Relaxed crystal structures

PbSb2Te4 (R-3m), relaxed in r2SCAN+rVV10:
{"group": "R-3m", "cell": {"a": 4.377, "c": 41.726}, "sites": [["Pb", "3a", 0, 0, 0], ["Sb", "6c", 0, 0, 0.4275], ["Te", "6c", 0, 0, 0.1337], ["Te", "6c", 0, 0, 0.2858]]}

BiSbTe3 (R3m), relaxed in r2SCAN+rVV10:
{"group": "R3m", "cell": {"a": 4.344, "c": 31.654}, "sites": [["Bi", "3a", 0, 0, 0], ["Sb", "3a", 0, 0, 0.2059], ["Te", "3a", 0, 0, 0.3885], ["Te", "3a", 0, 0, 0.6012], ["Te", "3a", 0, 0, 0.8201]]}
